Relaxed surfaces of Sc2PbC (P63/mmc)

Miller indices refer to the conventional cell with roughly a = 3.4 Å, c = 14.5 Å. A slab's termination, or an adsorbate's site, needn't be the most stable one. Unless it was free, the lattice is the bulk crystal's, which may come from another functional.

A (10-12) slab with Pb6Sc2 beyond the crystal's formula (C6Pb12Sc14), relaxed in r2SCAN:
32
Lattice="3.408 0 0 0 16.0585 0 0 0 29.5388" pbc="T T F"
Pb 1.704 15.281 8.916
Pb 1.704 12.297 9.452
Sc 1.704 6.22 10.309
Pb 0 8.889 10.295
C 0 4.86 10.81
Pb 0 0.658 11.131
Sc 1.704 3.384 11.179
Sc 0 13.563 11.931
Sc 1.704 10.829 12.112
Sc 0 5.208 13.002
Pb 1.704 7.882 12.978
C 0 11.725 13.349
C 1.704 3.701 13.428
Pb 1.704 15.548 13.734
Sc 0 2.232 13.863
Sc 1.704 12.483 14.698
Sc 0 9.87 14.84
Sc 1.704 4.062 15.676
Pb 0 6.805 15.804
C 0 2.593 16.111
C 1.704 10.628 16.189
Sc 1.704 1.087 16.537
Pb 0 14.471 16.561
Sc 0 11.524 17.427
Sc 1.704 8.79 17.608
Sc 0 2.91 18.36
Pb 1.704 5.637 18.408
C 1.704 1.435 18.729
Sc 0 0.074 19.229
Pb 1.704 13.464 19.244
Pb 0 10.056 20.087
Pb 0 7.072 20.623

A (10-12) slab with Pb2Sc2 beyond the crystal's formula (C8Pb10Sc18), relaxed in r2SCAN:
36
Lattice="3.408 0 0 0 16.0585 0 0 0 26.8284" pbc="T T F"
Pb 1.704 9.997 7.492
Sc 0 7.271 7.584
C 1.704 5.905 8.078
Pb 1.704 1.533 8.306
Sc 0 4.394 8.459
Sc 0 11.935 9.362
Sc 1.704 14.648 9.353
Pb 0 8.976 10.202
Sc 1.704 6.268 10.26
C 1.704 12.802 10.595
C 0 4.781 10.713
Pb 0 0.63 11.033
Sc 1.704 3.308 11.152
Sc 0 13.558 11.99
Sc 1.704 10.951 12.079
Sc 0 5.167 12.961
Pb 1.704 7.896 13.002
C 1.704 3.69 13.414
C 0 11.719 13.414
Pb 1.704 15.542 13.827
Sc 0 2.212 13.867
Sc 1.704 12.487 14.75
Sc 0 9.88 14.838
Sc 1.704 4.071 15.676
Pb 0 6.749 15.795
C 0 2.598 16.116
C 1.704 10.636 16.233
Sc 1.704 1.111 16.568
Pb 0 14.462 16.626
Sc 1.704 8.79 17.475
Sc 0 11.504 17.467
Sc 0 2.986 18.369
Pb 1.704 5.846 18.523
C 1.704 1.474 18.751
Sc 0 0.109 19.245
Pb 1.704 13.441 19.336

A (10-12) slab with Sc2 beyond the crystal's formula (C8Pb8Sc18), relaxed in r2SCAN:
34
Lattice="3.408 0 0 0 16.0585 0 0 0 25.9135" pbc="T T F"
Sc 1.704 0.709 7.648
Sc 0 14.137 7.622
Pb 0 11.108 8.227
Sc 1.704 8.422 8.506
C 1.704 14.93 8.825
C 0 7.057 8.992
Pb 0 2.834 9.136
Sc 1.704 5.549 9.351
Sc 0 15.695 10.232
Sc 1.704 13.097 10.251
Pb 1.704 10.102 11.093
Sc 0 7.376 11.185
C 1.704 5.874 11.608
C 0 13.882 11.595
Pb 1.704 1.692 11.924
Sc 0 4.398 12.041
Sc 1.704 14.64 12.926
Sc 0 12.053 12.987
Sc 1.704 6.237 13.873
Pb 0 8.942 13.99
C 0 4.76 14.305
C 1.704 12.811 14.319
Sc 1.704 3.259 14.728
Pb 0 0.533 14.821
Sc 1.704 10.997 15.681
Sc 0 13.596 15.663
Sc 0 5.085 16.563
Pb 1.704 7.8 16.778
C 1.704 3.578 16.922
C 0 11.762 17.089
Sc 0 2.212 17.407
Pb 1.704 15.585 17.686
Sc 0 9.926 18.266
Sc 1.704 12.556 18.291

A (10-12) slab with Pb2Sc4 beyond the crystal's formula (C14Pb16Sc32), relaxed in r2SCAN:
62
Lattice="3.408 0 0 0 32.117 0 0 0 26.8284" pbc="T T F"
Pb 1.704 9.897 7.59
Sc 0 7.195 7.683
C 1.704 5.845 8.198
Pb 1.704 1.511 8.418
Sc 0 4.341 8.59
Sc 0 11.902 9.368
Sc 1.704 14.564 9.441
Sc 1.704 30.7 9.369
Sc 0 28.041 9.456
Pb 0 25.027 10.011
Sc 1.704 22.344 10.223
Pb 0 8.926 10.282
Sc 1.704 6.226 10.379
C 1.704 12.747 10.619
C 1.704 28.861 10.628
C 0 20.977 10.699
C 0 4.743 10.834
Pb 0 16.735 10.881
Pb 0 0.586 11.108
Sc 1.704 19.469 11.066
Sc 1.704 3.269 11.259
Sc 0 13.511 12.002
Sc 0 29.625 12.042
Sc 1.704 10.915 12.096
Sc 1.704 27.023 12.071
Pb 1.704 24.036 12.807
Sc 0 21.305 12.89
Sc 0 5.106 13.081
Pb 1.704 7.81 13.208
C 1.704 19.805 13.308
C 0 11.719 13.414
C 0 27.778 13.414
C 1.704 3.634 13.521
Pb 1.704 15.628 13.62
Sc 0 18.332 13.747
Sc 0 2.133 13.938
Pb 1.704 31.519 14.021
Sc 1.704 12.523 14.732
Sc 0 9.927 14.827
Sc 0 25.93 14.786
Sc 1.704 28.532 14.757
Sc 1.704 20.169 15.57
Pb 0 22.852 15.72
Sc 1.704 3.969 15.762
Pb 0 6.703 15.948
C 0 18.695 15.994
C 0 2.461 16.129
C 1.704 10.691 16.209
C 1.704 26.694 16.2
Sc 1.704 17.212 16.449
Pb 0 14.512 16.547
Sc 1.704 1.094 16.605
Pb 0 30.528 16.817
Sc 1.704 8.874 17.388
Sc 0 27.514 17.373
Sc 0 11.536 17.46
Sc 1.704 24.855 17.46
Sc 0 19.097 18.239
Pb 1.704 21.927 18.41
C 1.704 17.593 18.63
Sc 0 16.243 19.145
Pb 1.704 13.541 19.238
